Relaxed structures from a DFT study of Si on Hf's site next to interstitial Cu in HfO2 (P21/c)

They can include metastable forms, forms that only their symmetry keeps from distorting, and reference structures, such as a clean host or a free molecule. Many lattices were held, and may come from another functional. Learned potentials proposed many of the starting structures, and made any amorphous part.

A supercell with the defect (1 Cu, 31 Hf, 64 O and 1 Si atoms, charge +1), relaxed in r2SCAN:
97
Lattice="1.7293 0 -10.4475 9.3624 0 5.2101 -5.1136 -10.3633 0.0068" pbc="T T T"
O -1.326 -8.645 -9.662
Hf 0.382 -2.393 -9.406
Hf -2.54 -10.119 -8.97
O -0.806 -6.103 -8.624
O 4.315 -0.891 -8.638
O 0.882 -3.999 -8.161
O 1.014 -9.063 -7.927
Cu 2.996 -2.439 -7.866
O 1.464 -1.278 -7.906
O 1.548 -6.548 -7.737
O -1.782 -9.532 -7.03
Hf 0.03 -5.358 -6.782
O 3.186 -4.166 -6.809
Hf 5.017 -5.35 -6.71
Hf 5.049 -0.215 -6.735
Hf 2.177 -8.001 -6.312
Hf 7.286 -2.812 -6.321
O -1.196 -6.905 -6.041
O 3.867 -6.866 -6.015
O 3.798 -1.797 -5.918
Si 2.371 -2.847 -5.676
O 5.707 -9.088 -5.36
O 0.907 -3.838 -5.426
O 0.605 -9.106 -5.336
O 5.695 -3.907 -5.309
O 1.344 -1.434 -5.179
O 1.091 -6.412 -5.11
O 6.199 -6.419 -5.122
O 6.183 -1.239 -5.133
O -2.172 -8.64 -4.416
O 2.919 -8.615 -4.417
O 7.991 -3.447 -4.44
Hf -0.466 -7.551 -4.151
O 2.978 -3.417 -4.233
Hf -0.425 -2.375 -4.157
Hf 4.653 -7.543 -4.141
Hf 4.771 -2.357 -4.046
Hf -3.314 -10.161 -3.706
Hf 1.76 -10.121 -3.692
Hf 1.761 -5.033 -3.657
Hf 6.88 -4.984 -3.685
O 8.534 -0.888 -3.452
O -1.645 -6.062 -3.41
O 3.493 -6.042 -3.392
O 3.541 -0.844 -3.41
O 0.206 -3.867 -2.787
O 0.191 -9.019 -2.706
O 5.296 -9.003 -2.744
O 5.33 -3.846 -2.67
O 0.702 -1.344 -2.567
O 0.69 -6.52 -2.499
O 5.789 -6.51 -2.487
O 5.836 -1.329 -2.475
O -2.616 -9.5 -1.809
O 2.527 -9.49 -1.808
O 7.651 -4.309 -1.799
O 2.492 -4.354 -1.747
Hf 9.369 -0.25 -1.594
Hf -0.897 -5.405 -1.534
Hf 4.234 -5.408 -1.493
Hf 4.23 -0.204 -1.52
Hf 1.336 -8.005 -1.079
Hf 6.445 -7.992 -1.087
Hf 1.34 -2.798 -1.124
Hf 6.483 -2.816 -1.068
O -2.077 -6.904 -0.81
O 3.046 -6.909 -0.776
O 3.074 -1.739 -0.809
O 8.219 -1.721 -0.799
O -0.212 -3.908 -0.191
O 4.886 -9.208 -0.109
O -0.241 -9.111 -0.094
O 4.897 -3.93 -0.08
O 0.266 -1.239 0.022
O 5.348 -6.465 0.134
O 0.219 -6.429 0.105
O 5.388 -1.261 0.116
O 2.05 -8.623 0.83
O 7.24 -3.491 0.798
O 2.048 -3.432 0.858
Hf -1.345 -7.575 1.088
Hf 3.757 -7.532 1.123
Hf 3.84 -2.38 1.073
Hf 0.89 -10.149 1.537
Hf 0.794 -4.978 1.501
Hf 6.002 -4.978 1.542
O 7.746 -0.872 1.772
O 2.558 -5.998 1.864
O 4.451 -9.023 2.483
O 4.413 -3.841 2.517
O 4.878 -6.486 2.739
O 4.897 -1.332 2.717
O 1.636 -9.492 3.417
O 6.743 -4.313 3.409
Hf 8.48 -0.219 3.656
Hf 5.561 -7.976 4.111
O 7.28 -1.723 4.371

A supercell with the defect (1 Cu, 31 Hf, 64 O and 1 Si atoms, charge +1), relaxed in HSE06:
97
Lattice="1.7293 0 -10.4475 9.3624 0 5.2101 -5.1136 -10.3633 0.0068" pbc="T T T"
O -1.32 -8.655 -9.68
Hf 0.377 -2.391 -9.406
Hf -2.539 -10.119 -8.974
O -0.814 -6.117 -8.606
O 4.325 -0.881 -8.642
O 0.889 -4.001 -8.169
O 1.025 -9.064 -7.933
Cu 3.031 -2.415 -7.906
O 1.454 -1.271 -7.913
O 1.538 -6.544 -7.73
O -1.772 -9.519 -7.049
Hf 0.028 -5.359 -6.782
O 3.169 -4.135 -6.787
Hf 5.011 -5.347 -6.701
Hf 5.045 -0.214 -6.739
Hf 2.181 -8.002 -6.312
Hf 7.289 -2.812 -6.322
O -1.208 -6.89 -6.023
O 3.854 -6.846 -5.994
O 3.785 -1.798 -5.911
Si 2.388 -2.873 -5.672
O 5.719 -9.087 -5.369
O 0.915 -3.85 -5.422
O 0.614 -9.104 -5.346
O 5.703 -3.903 -5.314
O 1.345 -1.46 -5.176
O 1.08 -6.418 -5.1
O 6.183 -6.416 -5.113
O 6.168 -1.238 -5.128
O 8.002 -3.465 -4.459
O -2.161 -8.658 -4.436
O 2.931 -8.637 -4.438
Hf -0.473 -7.551 -4.153
O 2.988 -3.435 -4.228
Hf -0.42 -2.378 -4.159
Hf 4.648 -7.542 -4.14
Hf 4.765 -2.356 -4.045
Hf -3.309 -10.164 -3.711
Hf 1.763 -10.121 -3.694
Hf 6.886 -4.983 -3.682
Hf 1.76 -5.039 -3.649
O -1.659 -6.08 -3.391
O 3.477 -6.067 -3.366
O 3.533 -0.854 -3.397
O 8.516 -0.909 -3.436
O 5.306 -9.002 -2.755
O 0.215 -3.868 -2.788
O 0.203 -9.022 -2.714
O 5.342 -3.847 -2.675
O 0.695 -1.343 -2.566
O 0.676 -6.518 -2.489
O 5.779 -6.508 -2.477
O 5.825 -1.328 -2.469
O -2.606 -9.485 -1.829
O 2.539 -9.473 -1.827
O 2.498 -4.346 -1.754
O 7.663 -4.292 -1.816
Hf 9.367 -0.255 -1.603
Hf -0.905 -5.406 -1.532
Hf 4.229 -5.41 -1.489
Hf 4.225 -0.204 -1.522
Hf 1.342 -8.008 -1.079
Hf 6.449 -7.996 -1.088
Hf 1.344 -2.799 -1.123
Hf 6.491 -2.816 -1.068
O -2.091 -6.886 -0.791
O 3.033 -6.892 -0.751
O 3.067 -1.729 -0.799
O 8.214 -1.706 -0.783
O -0.205 -3.907 -0.196
O 4.904 -9.221 -0.123
O -0.23 -9.109 -0.102
O 4.91 -3.928 -0.084
O 0.257 -1.242 0.02
O 5.334 -6.469 0.146
O 0.204 -6.428 0.114
O 5.38 -1.263 0.122
O 2.06 -8.636 0.815
O 7.255 -3.508 0.779
O 2.056 -3.45 0.843
Hf -1.352 -7.575 1.088
Hf 3.745 -7.523 1.132
Hf 3.84 -2.38 1.069
Hf 0.895 -10.149 1.537
Hf 0.787 -4.978 1.497
Hf 6.006 -4.975 1.543
O 7.738 -0.888 1.786
O 2.542 -6.003 1.891
O 4.462 -9.022 2.472
O 4.419 -3.84 2.512
O 4.888 -1.331 2.723
O 4.86 -6.48 2.751
O 1.648 -9.475 3.397
O 6.751 -4.296 3.391
Hf 8.477 -0.221 3.651
Hf 5.564 -7.978 4.108
O 7.268 -1.706 4.387

A supercell with the defect (1 Cu, 31 Hf, 64 O and 1 Si atoms, charge +1), relaxed in PBEsol:
97
Lattice="1.7293 0 -10.4475 9.3624 0 5.2101 -5.1136 -10.3633 0.0068" pbc="T T T"
O -1.327 -8.643 -9.663
Hf 0.387 -2.392 -9.404
Hf -2.542 -10.116 -8.97
O -0.811 -6.104 -8.623
O 4.325 -0.876 -8.648
O 0.869 -4.002 -8.158
O 1.015 -9.061 -7.924
Cu 3.018 -2.419 -7.914
O 1.468 -1.29 -7.899
O 1.546 -6.547 -7.738
O -1.781 -9.534 -7.032
Hf 0.027 -5.366 -6.779
O 3.182 -4.15 -6.82
Hf 5.022 -5.355 -6.709
Hf 5.052 -0.218 -6.734
Hf 2.174 -8.005 -6.311
Hf 7.286 -2.816 -6.32
O -1.199 -6.908 -6.039
O 3.861 -6.859 -6.011
O 3.804 -1.792 -5.923
Si 2.378 -2.855 -5.697
O 5.707 -9.088 -5.358
O 0.903 -3.843 -5.425
O 0.606 -9.107 -5.334
O 5.696 -3.908 -5.307
O 1.337 -1.428 -5.187
O 1.089 -6.413 -5.111
O 6.197 -6.417 -5.125
O 6.185 -1.237 -5.132
O -2.17 -8.642 -4.417
O 2.922 -8.616 -4.418
O 7.991 -3.445 -4.437
O 2.984 -3.421 -4.237
Hf -0.423 -2.371 -4.158
Hf -0.463 -7.549 -4.15
Hf 4.656 -7.538 -4.139
Hf 4.773 -2.353 -4.046
Hf -3.317 -10.158 -3.707
Hf 1.762 -10.118 -3.69
Hf 1.758 -5.027 -3.658
Hf 6.877 -4.979 -3.685
O -1.647 -6.063 -3.408
O 3.489 -6.045 -3.387
O 8.539 -0.887 -3.448
O 3.537 -0.846 -3.41
O 0.205 -3.865 -2.783
O 0.193 -9.02 -2.704
O 5.296 -9.005 -2.742
O 5.328 -3.846 -2.669
O 0.701 -1.344 -2.567
O 0.688 -6.521 -2.5
O 5.787 -6.514 -2.489
O 5.837 -1.329 -2.474
O -2.614 -9.501 -1.811
O 2.53 -9.491 -1.806
O 7.646 -4.314 -1.798
O 2.495 -4.354 -1.75
Hf 9.373 -0.257 -1.589
Hf -0.895 -5.411 -1.532
Hf 4.235 -5.413 -1.491
Hf 4.232 -0.211 -1.519
Hf 1.334 -8.01 -1.078
Hf 6.442 -7.999 -1.087
Hf 1.338 -2.801 -1.127
Hf 6.479 -2.822 -1.067
O -2.079 -6.905 -0.808
O 3.042 -6.907 -0.772
O 3.072 -1.741 -0.809
O 8.213 -1.723 -0.799
O -0.211 -3.908 -0.187
O 4.885 -9.206 -0.107
O -0.241 -9.112 -0.091
O 4.897 -3.931 -0.078
O 0.265 -1.238 0.021
O 5.347 -6.464 0.135
O 0.216 -6.427 0.105
O 5.388 -1.26 0.115
O 2.051 -8.622 0.83
O 7.241 -3.491 0.799
O 2.052 -3.434 0.852
Hf -1.343 -7.57 1.089
Hf 3.755 -7.524 1.126
Hf 3.845 -2.377 1.075
Hf 0.888 -10.143 1.537
Hf 0.786 -4.969 1.506
Hf 6.001 -4.974 1.543
O 7.745 -0.87 1.772
O 2.553 -5.996 1.87
O 4.452 -9.021 2.484
O 4.416 -3.841 2.519
O 4.874 -6.484 2.741
O 4.898 -1.332 2.718
O 1.639 -9.49 3.416
O 6.745 -4.314 3.411
Hf 8.481 -0.223 3.656
Hf 5.559 -7.983 4.111
O 7.279 -1.724 4.372

A supercell with the defect (1 Cu, 31 Hf, 64 O and 1 Si atoms, charge +1), relaxed in RPBE:
97
Lattice="1.7293 0 -10.4475 9.3624 0 5.2101 -5.1136 -10.3633 0.0068" pbc="T T T"
O -1.356 -8.606 -9.625
Hf 0.39 -2.393 -9.402
Hf -2.545 -10.122 -8.966
O -0.785 -6.069 -8.66
O 4.355 -0.837 -8.692
O 0.877 -3.983 -8.139
O 0.999 -9.056 -7.915
Cu 3.049 -2.43 -7.914
O 1.475 -1.297 -7.89
O 1.562 -6.55 -7.746
O -1.806 -9.567 -6.997
Hf 0.032 -5.358 -6.779
O 3.16 -4.184 -6.762
Hf 5.015 -5.349 -6.709
Hf 5.05 -0.216 -6.736
Hf 2.17 -8.003 -6.309
Hf 7.286 -2.812 -6.317
O -1.174 -6.941 -6.076
O 3.884 -6.895 -6.045
O 3.806 -1.811 -5.942
Si 2.373 -2.856 -5.688
O 0.886 -3.832 -5.417
O 0.589 -9.114 -5.326
O 5.688 -9.094 -5.35
O 5.681 -3.911 -5.299
O 1.349 -1.416 -5.201
O 1.103 -6.408 -5.122
O 6.211 -6.413 -5.134
O 6.197 -1.237 -5.142
O -2.199 -8.604 -4.379
O 2.892 -8.577 -4.38
O 7.969 -3.409 -4.4
Hf -0.462 -7.554 -4.151
O 2.953 -3.38 -4.199
Hf -0.423 -2.376 -4.163
Hf 4.657 -7.545 -4.14
Hf 4.774 -2.356 -4.046
Hf -3.32 -10.164 -3.708
Hf 1.759 -10.122 -3.688
Hf 1.759 -5.032 -3.661
Hf 6.876 -4.983 -3.685
O 8.565 -0.848 -3.485
O -1.621 -6.026 -3.445
O 3.519 -6.002 -3.429
O 3.564 -0.806 -3.445
O 0.19 -3.866 -2.778
O 0.175 -9.016 -2.696
O 5.279 -9.002 -2.73
O 5.314 -3.843 -2.661
O 0.716 -1.351 -2.577
O 0.705 -6.528 -2.51
O 5.803 -6.517 -2.497
O 5.854 -1.332 -2.482
O -2.643 -9.539 -1.773
O 2.505 -9.525 -1.771
O 7.628 -4.347 -1.761
O 2.471 -4.391 -1.722
Hf 9.377 -0.254 -1.584
Hf -0.893 -5.407 -1.536
Hf 4.237 -5.409 -1.495
Hf 4.23 -0.205 -1.521
Hf 1.332 -8.008 -1.077
Hf 6.441 -7.992 -1.085
Hf 1.339 -2.803 -1.133
Hf 6.478 -2.818 -1.067
O 3.099 -1.778 -0.85
O -2.053 -6.944 -0.847
O 3.067 -6.942 -0.808
O 8.231 -1.756 -0.832
O -0.223 -3.91 -0.18
O 4.863 -9.204 -0.094
O -0.257 -9.117 -0.082
O 4.885 -3.938 -0.073
O 0.286 -1.238 0.018
O 5.363 -6.46 0.126
O 0.232 -6.426 0.094
O 5.404 -1.257 0.107
O 7.215 -3.457 0.836
O 2.026 -8.589 0.865
O 2.06 -3.438 0.855
Hf -1.342 -7.577 1.087
Hf 3.76 -7.534 1.121
Hf 3.853 -2.381 1.066
Hf 0.888 -10.149 1.541
Hf 0.787 -4.978 1.501
Hf 5.997 -4.98 1.545
O 7.769 -0.836 1.737
O 2.569 -5.975 1.845
O 4.436 -9.02 2.493
O 4.4 -3.837 2.527
O 4.888 -6.489 2.731
O 4.915 -1.336 2.711
O 6.721 -4.351 3.449
O 1.615 -9.525 3.453
Hf 8.484 -0.221 3.655
Hf 5.556 -7.977 4.112
O 7.305 -1.758 4.337
